Relaxed structures from a DFT study of these cases, among others:
- an antiparallel bilayer of PtS2 on H-MoTe2 in AbA BaC stacking; sites lettered from the bottom, anions in capitals, strained to a common lattice
- an antiparallel bilayer of PtS2 on H-MoTe2 in AbA CbA stacking; sites lettered from the bottom, anions in capitals, strained to a common lattice
- an antiparallel bilayer of PtS2 on H-MoTe2 midway between AbA BaC and AbA CbA stacking; sites lettered from the bottom, anions in capitals, strained to a common lattice
- an antiparallel bilayer of PtS2 on H-MoTe2 in AbA AcB stacking; sites lettered from the bottom, anions in capitals, strained to a common lattice
- an antiparallel bilayer of PtS2 on H-MoTe2 sliding from AbA BaC to AbA CbA stacking; sites lettered from the bottom, anions in capitals, strained to a common lattice
- an antiparallel bilayer of PtS2 on H-MoTe2 with its upper layer shifted 1/6 of the cell's long diagonal from AbA AcB stacking; sites lettered from the bottom, anions in capitals, strained to a common lattice
- an antiparallel bilayer of PtS2 on H-MoTe2 with its upper layer shifted 5/12 of the cell's long diagonal from AbA AcB stacking; sites lettered from the bottom, anions in capitals, strained to a common lattice
- an antiparallel bilayer of PtS2 on H-MoTe2 with its upper layer shifted 7/12 of the cell's long diagonal from AbA AcB stacking; sites lettered from the bottom, anions in capitals, strained to a common lattice

They can include metastable forms, forms that only their symmetry keeps from distorting, and reference structures, such as a clean host or a free molecule. Many lattices were held, and may come from another functional.

A free-standing sheet (1 Mo, 1 Pt, 2 S and 2 Te atoms), relaxed in r2SCAN+rVV10:
6
Lattice="3.0584 -1.7658 0 3.0584 1.7658 0 0 0 24" pbc="T T F"
Te 0 0 6.977
Mo 2.039 0 8.777
Te 0 0 10.578
S 0 0 14.531
Pt 4.078 0 15.777
S 2.039 0 17.022

A free-standing sheet (1 Mo, 1 Pt, 2 S and 2 Te atoms), relaxed in r2SCAN+rVV10 with the layers' lateral shift held:
6
Lattice="3.0584 -1.7658 0 3.0584 1.7658 0 0 0 24" pbc="T T F"
Te 0.004 0 7.125
Mo 2.039 0 8.924
Te 6.113 0 10.726
S 1.022 0 14.383
Pt 5.096 0 15.629
S 3.057 0 16.875

A free-standing sheet (1 Mo, 1 Pt, 2 S and 2 Te atoms), relaxed in r2SCAN+rVV10:
6
Lattice="3.0584 -1.7658 0 3.0584 1.7658 0 0 0 24" pbc="T T F"
Te 0 0 7.322
Mo 2.039 0 9.121
Te 0 0 10.923
S 2.039 0 14.186
Pt 0 0 15.431
S 4.078 0 16.678

A free-standing sheet (1 Mo, 1 Pt, 2 S and 2 Te atoms), relaxed in r2SCAN+rVV10 with the layers' lateral shift held:
6
Lattice="3.0584 -1.7658 0 3.0584 1.7658 0 0 0 24" pbc="T T F"
Te 6.115 0 7.29
Mo 2.039 0 9.089
Te 0.001 0 10.891
S 2.548 0 14.218
Pt 0.51 0 15.463
S 4.588 0 16.71

A free-standing sheet (1 Mo, 1 Pt, 2 S and 2 Te atoms), relaxed in r2SCAN+rVV10 with the layers' lateral shift held:
6
Lattice="3.0584 -1.7658 0 3.0584 1.7658 0 0 0 24" pbc="T T F"
Te -0.001 0 7.267
Mo 2.04 0 9.067
Te 0 0 10.868
S 3.059 0 14.242
Pt 1.018 0 15.485
S 5.098 0 16.733

A free-standing sheet (1 Mo, 1 Pt, 2 S and 2 Te atoms), relaxed in r2SCAN+rVV10 with the layers' lateral shift held:
6
Lattice="3.0584 -1.7658 0 3.0584 1.7658 0 0 0 24" pbc="T T F"
Te 0.001 0 7.291
Mo 2.039 0 9.09
Te 6.115 0 10.89
S 3.57 0 14.219
Pt 1.528 0 15.461
S 5.607 0 16.71

A free-standing sheet (1 Mo, 1 Pt, 2 S and 2 Te atoms), relaxed in r2SCAN+rVV10:
6
Lattice="3.0584 -1.7658 0 3.0584 1.7658 0 0 0 24" pbc="T T F"
Te 0 0 7.336
Mo 2.039 0 9.136
Te 0 0 10.935
S 4.078 0 14.175
Pt 2.039 0 15.415
S 0 0 16.665

A free-standing sheet (1 Mo, 1 Pt, 2 S and 2 Te atoms), relaxed in r2SCAN+rVV10 with the layers' lateral shift held:
6
Lattice="3.0584 -1.7658 0 3.0584 1.7658 0 0 0 24" pbc="T T F"
Te 6.114 0 7.119
Mo 2.039 0 8.918
Te 0.004 0 10.719
S 5.095 0 14.39
Pt 3.06 0 15.635
S 1.02 0 16.881

A free-standing sheet (1 Mo, 1 Pt, 2 S and 2 Te atoms), relaxed in rev-vdW-DF2:
6
Lattice="3.0612 -1.7674 0 3.0612 1.7674 0 0 0 24" pbc="T T F"
Te 0 0 7.009
Mo 2.041 0 8.82
Te 0 0 10.633
S 0 0 14.478
Pt 4.082 0 15.736
S 2.041 0 16.992

A free-standing sheet (1 Mo, 1 Pt, 2 S and 2 Te atoms), relaxed in rev-vdW-DF2 with the layers' lateral shift held:
6
Lattice="3.0612 -1.7674 0 3.0612 1.7674 0 0 0 24" pbc="T T F"
Te 0.004 0 7.152
Mo 2.041 0 8.962
Te 6.119 0 10.776
S 1.023 0 14.335
Pt 5.1 0 15.592
S 3.06 0 16.849

A free-standing sheet (1 Mo, 1 Pt, 2 S and 2 Te atoms), relaxed in rev-vdW-DF2:
6
Lattice="3.0612 -1.7674 0 3.0612 1.7674 0 0 0 24" pbc="T T F"
Te 0 0 7.353
Mo 2.041 0 9.163
Te 0 0 10.979
S 2.041 0 14.132
Pt 0 0 15.39
S 4.082 0 16.649

A free-standing sheet (1 Mo, 1 Pt, 2 S and 2 Te atoms), relaxed in rev-vdW-DF2 with the layers' lateral shift held:
6
Lattice="3.0612 -1.7674 0 3.0612 1.7674 0 0 0 24" pbc="T T F"
Te 6.12 0 7.324
Mo 2.042 0 9.135
Te 0.001 0 10.95
S 2.55 0 14.162
Pt 0.51 0 15.418
S 4.593 0 16.677

A free-standing sheet (1 Mo, 1 Pt, 2 S and 2 Te atoms), relaxed in rev-vdW-DF2 with the layers' lateral shift held:
6
Lattice="3.0612 -1.7674 0 3.0612 1.7674 0 0 0 24" pbc="T T F"
Te 0 0 7.3
Mo 2.042 0 9.111
Te 0 0 10.924
S 3.062 0 14.187
Pt 1.019 0 15.442
S 5.103 0 16.702

A free-standing sheet (1 Mo, 1 Pt, 2 S and 2 Te atoms), relaxed in rev-vdW-DF2 with the layers' lateral shift held:
6
Lattice="3.0612 -1.7674 0 3.0612 1.7674 0 0 0 24" pbc="T T F"
Te 0.002 0 7.34
Mo 2.042 0 9.151
Te 6.12 0 10.963
S 3.573 0 14.149
Pt 1.528 0 15.401
S 5.612 0 16.663

A free-standing sheet (1 Mo, 1 Pt, 2 S and 2 Te atoms), relaxed in rev-vdW-DF2:
6
Lattice="3.0612 -1.7674 0 3.0612 1.7674 0 0 0 24" pbc="T T F"
Te 0 0 7.398
Mo 2.041 0 9.21
Te 0 0 11.02
S 4.082 0 14.092
Pt 2.041 0 15.342
S 0 0 16.605

A free-standing sheet (1 Mo, 1 Pt, 2 S and 2 Te atoms), relaxed in rev-vdW-DF2 with the layers' lateral shift held:
6
Lattice="3.0612 -1.7674 0 3.0612 1.7674 0 0 0 24" pbc="T T F"
Te 6.119 0 7.145
Mo 2.041 0 8.956
Te 0.004 0 10.769
S 5.099 0 14.342
Pt 3.064 0 15.599
S 1.021 0 16.856

A free-standing sheet (1 Mo, 1 Pt, 2 S and 2 Te atoms), relaxed in optB86b-vdW:
6
Lattice="3.0581 -1.7656 0 3.0581 1.7656 0 0 0 24" pbc="T T F"
Te 0 0 7.007
Mo 2.039 0 8.818
Te 0 0 10.632
S 0 0 14.477
Pt 4.078 0 15.736
S 2.039 0 16.994

A free-standing sheet (1 Mo, 1 Pt, 2 S and 2 Te atoms), relaxed in optB86b-vdW with the layers' lateral shift held:
6
Lattice="3.0581 -1.7656 0 3.0581 1.7656 0 0 0 24" pbc="T T F"
Te 0.004 0 7.147
Mo 2.039 0 8.958
Te 6.112 0 10.772
S 1.022 0 14.337
Pt 5.095 0 15.596
S 3.057 0 16.854

A free-standing sheet (1 Mo, 1 Pt, 2 S and 2 Te atoms), relaxed in optB86b-vdW:
6
Lattice="3.0581 -1.7656 0 3.0581 1.7656 0 0 0 24" pbc="T T F"
Te 0 0 7.348
Mo 2.039 0 9.159
Te 0 0 10.975
S 2.039 0 14.134
Pt 0 0 15.393
S 4.078 0 16.654

A free-standing sheet (1 Mo, 1 Pt, 2 S and 2 Te atoms), relaxed in optB86b-vdW with the layers' lateral shift held:
6
Lattice="3.0581 -1.7656 0 3.0581 1.7656 0 0 0 24" pbc="T T F"
Te 6.114 0 7.319
Mo 2.039 0 9.13
Te 0.001 0 10.945
S 2.547 0 14.164
Pt 0.51 0 15.423
S 4.588 0 16.683

A free-standing sheet (1 Mo, 1 Pt, 2 S and 2 Te atoms), relaxed in optB86b-vdW with the layers' lateral shift held:
6
Lattice="3.0581 -1.7656 0 3.0581 1.7656 0 0 0 24" pbc="T T F"
Te 0 0 7.293
Mo 2.04 0 9.105
Te 0 0 10.918
S 3.059 0 14.191
Pt 1.018 0 15.448
S 5.098 0 16.709

A free-standing sheet (1 Mo, 1 Pt, 2 S and 2 Te atoms), relaxed in optB86b-vdW with the layers' lateral shift held:
6
Lattice="3.0581 -1.7656 0 3.0581 1.7656 0 0 0 24" pbc="T T F"
Te 0.002 0 7.331
Mo 2.039 0 9.143
Te 6.114 0 10.955
S 3.57 0 14.154
Pt 1.527 0 15.408
S 5.607 0 16.671

A free-standing sheet (1 Mo, 1 Pt, 2 S and 2 Te atoms), relaxed in optB86b-vdW:
6
Lattice="3.0581 -1.7656 0 3.0581 1.7656 0 0 0 24" pbc="T T F"
Te 0 0 7.387
Mo 2.039 0 9.199
Te 0 0 11.01
S 4.078 0 14.1
Pt 2.039 0 15.352
S 0 0 16.616

A free-standing sheet (1 Mo, 1 Pt, 2 S and 2 Te atoms), relaxed in optB86b-vdW with the layers' lateral shift held:
6
Lattice="3.0581 -1.7656 0 3.0581 1.7656 0 0 0 24" pbc="T T F"
Te 6.113 0 7.14
Mo 2.038 0 8.951
Te 0.004 0 10.765
S 5.094 0 14.344
Pt 3.061 0 15.602
S 1.02 0 16.861

A free-standing sheet (1 Mo, 1 Pt, 2 S and 2 Te atoms), relaxed in LDA:
6
Lattice="3.0237 -1.7457 0 3.0237 1.7457 0 0 0 24" pbc="T T F"
Te 0 0 7.057
Mo 2.016 0 8.847
Te 0 0 10.639
S 0 0 14.477
Pt 4.032 0 15.711
S 2.016 0 16.944

A free-standing sheet (1 Mo, 1 Pt, 2 S and 2 Te atoms), relaxed in LDA with the layers' lateral shift held:
6
Lattice="3.0237 -1.7457 0 3.0237 1.7457 0 0 0 24" pbc="T T F"
Te 0.003 0 7.221
Mo 2.015 0 9.01
Te 6.044 0 10.803
S 1.01 0 14.313
Pt 5.038 0 15.547
S 3.023 0 16.781

A free-standing sheet (1 Mo, 1 Pt, 2 S and 2 Te atoms), relaxed in LDA:
6
Lattice="3.0237 -1.7457 0 3.0237 1.7457 0 0 0 24" pbc="T T F"
Te 0 0 7.455
Mo 2.016 0 9.244
Te 0 0 11.041
S 2.016 0 14.076
Pt 0 0 15.312
S 4.032 0 16.547

A free-standing sheet (1 Mo, 1 Pt, 2 S and 2 Te atoms), relaxed in LDA with the layers' lateral shift held:
6
Lattice="3.0237 -1.7457 0 3.0237 1.7457 0 0 0 24" pbc="T T F"
Te 6.045 0 7.424
Mo 2.017 0 9.213
Te 0.001 0 11.008
S 2.519 0 14.109
Pt 0.504 0 15.343
S 4.537 0 16.579

A free-standing sheet (1 Mo, 1 Pt, 2 S and 2 Te atoms), relaxed in LDA with the layers' lateral shift held:
6
Lattice="3.0237 -1.7457 0 3.0237 1.7457 0 0 0 24" pbc="T T F"
Te 6.047 0 7.396
Mo 2.017 0 9.186
Te 0 0 10.979
S 3.024 0 14.138
Pt 1.007 0 15.37
S 5.041 0 16.606

A free-standing sheet (1 Mo, 1 Pt, 2 S and 2 Te atoms), relaxed in LDA with the layers' lateral shift held:
6
Lattice="3.0237 -1.7457 0 3.0237 1.7457 0 0 0 24" pbc="T T F"
Te 0.002 0 7.448
Mo 2.017 0 9.238
Te 6.045 0 11.029
S 3.53 0 14.088
Pt 1.509 0 15.317
S 5.544 0 16.556

A free-standing sheet (1 Mo, 1 Pt, 2 S and 2 Te atoms), relaxed in LDA:
6
Lattice="3.0237 -1.7457 0 3.0237 1.7457 0 0 0 24" pbc="T T F"
Te 0 0 7.533
Mo 2.016 0 9.325
Te 0 0 11.113
S 4.032 0 14.003
Pt 2.016 0 15.229
S 0 0 16.471

A free-standing sheet (1 Mo, 1 Pt, 2 S and 2 Te atoms), relaxed in LDA with the layers' lateral shift held:
6
Lattice="3.0237 -1.7457 0 3.0237 1.7457 0 0 0 24" pbc="T T F"
Te 6.045 0 7.206
Mo 2.016 0 8.996
Te 0.003 0 10.788
S 5.037 0 14.328
Pt 3.026 0 15.562
S 1.008 0 16.795

A free-standing sheet (1 Mo, 1 Pt, 2 S and 2 Te atoms), relaxed in r2SCAN+rVV10 with the layers' lateral shift held:
6
Lattice="3.0584 -1.7658 0 3.0584 1.7658 0 0 0 24" pbc="T T F"
Te 3.058 1.762 7.2
Mo 2.039 0 8.999
Te 3.058 -1.762 10.8
S 3.059 0.438 14.308
Pt 1.019 0.443 15.553
S 5.098 0.442 16.8
